Relaxed crystal structures

La3ThAs4 (Cmmm), relaxed in r2SCAN:
{"group": "Cmmm", "cell": {"a": 8.693, "b": 12.288, "c": 4.34}, "sites": [["La", "2a", 0, 0, 0], ["La", "4f", 0.25, 0.25, 0.5], ["Th", "2b", 0.5, 0, 0], ["As", "4h", 0.2571, 0, 0.5], ["As", "4i", 0, 0.2542, 0]]}

La5Ga2Bi (I4/mcm), relaxed in r2SCAN:
{"group": "I4/mcm", "cell": {"a": 8.647, "c": 13.629}, "sites": [["La", "4c", 0, 0, 0], ["La", "16l", 0.1534, 0.6534, 0.1412], ["Ga", "8h", 0.3522, 0.8522, 0], ["Bi", "4a", 0, 0, 0.25]]}

CaLa2Bi2 (Pnma), relaxed in r2SCAN:
{"group": "Pnma", "cell": {"a": 12.528, "b": 4.639, "c": 12.56}, "sites": [["Bi", "4c", 0.4844, 0.25, 0.183], ["Bi", "4c", 0.6907, 0.75, 0.4903], ["La", "4c", 0.6269, 0.75, 0.0619], ["Ca", "4c", 0.7213, 0.25, 0.2992], ["La", "4c", 0.4483, 0.75, 0.3712]]}
